Relaxed structures from a DFT study of these cases:
- a layer of atomic H on the Mo(110) surface; 10.7 H atoms/nm²
- subsurface interstitial H under the Mo(110) surface
- inward diffusion of H at the Mo(110) surface
- outward diffusion of H at the Mo(110) surface
- the transition state for diffusion of H into the Mo(110) surface

They can include metastable forms, forms that only their symmetry keeps from distorting, and reference structures, such as a clean host or a free molecule. Many lattices were held, and may come from another functional. Learned potentials proposed many of the starting structures, and made any amorphous part.

A slab (6 H and 48 Mo atoms), relaxed in rev-vdW-DF2 with the first 16 atoms held:
54
Lattice="7.7127 0 0 -2.5709 7.2716 0 0 0 24.6" pbc="T T F"
Mo 0 0 5.5
Mo 2.571 0.909 5.5
Mo 5.142 1.818 5.5
Mo 0 2.727 5.5
Mo 2.571 3.636 5.5
Mo 5.142 4.545 5.5
Mo 0 5.454 5.5
Mo 2.571 6.363 5.5
Mo 3.856 0 7.727
Mo 6.427 0.909 7.727
Mo 1.286 1.818 7.727
Mo 3.856 2.727 7.727
Mo -1.286 3.636 7.727
Mo 1.286 4.545 7.727
Mo 3.856 5.454 7.727
Mo -1.286 6.363 7.727
Mo 0.002 0.002 9.953
Mo 2.573 0.908 9.958
Mo 5.143 1.818 9.953
Mo -0.002 2.725 9.96
Mo 2.568 3.635 9.956
Mo 5.141 4.546 9.958
Mo 0.001 5.453 9.955
Mo 2.573 6.363 9.959
Mo 3.859 0.004 12.19
Mo 6.425 0.909 12.192
Mo 1.288 1.82 12.19
Mo 3.867 2.722 12.176
Mo -1.283 3.64 12.187
Mo 1.288 4.547 12.178
Mo 3.858 5.458 12.186
Mo -1.289 6.374 12.177
Mo 2.565 0.921 14.438
Mo 5.147 1.808 14.434
Mo -0.024 2.686 14.442
Mo 2.652 3.61 14.402
Mo 5.157 4.541 14.42
Mo -0.048 5.52 14.4
Mo 2.573 6.371 14.449
Mo 5.126 7.266 14.436
H 1.013 4.148 15.014
Mo 1.296 1.804 16.617
Mo 3.841 2.716 16.631
Mo 6.389 3.648 16.594
Mo 3.851 5.445 16.587
Mo -1.298 6.355 16.63
Mo 1.276 7.244 16.627
Mo 6.424 0.909 16.67
Mo 1.241 4.521 16.731
H 0.38 0.542 17.746
H 5.521 2.361 17.732
H 2.95 6.867 17.724
H 2.194 3.109 17.773
H 0.355 5.967 17.782
